Relaxed crystal structures

KErTe2 (R-3m), relaxed in r2SCAN:
{"group": "R-3m", "cell": {"a": 4.45, "c": 24.498}, "sites": [["K", "3a", 0, 0, 0], ["Er", "3b", 0, 0, 0.5], ["Te", "6c", 0, 0, 0.2359]]}

PbSnTe2 (R-3m), relaxed in r2SCAN:
{"group": "R-3m", "cell": {"a": 4.566, "c": 22.392}, "sites": [["Pb", "3a", 0, 0, 0], ["Sn", "3b", 0, 0, 0.5], ["Te", "6c", 0, 0, 0.2473]]}
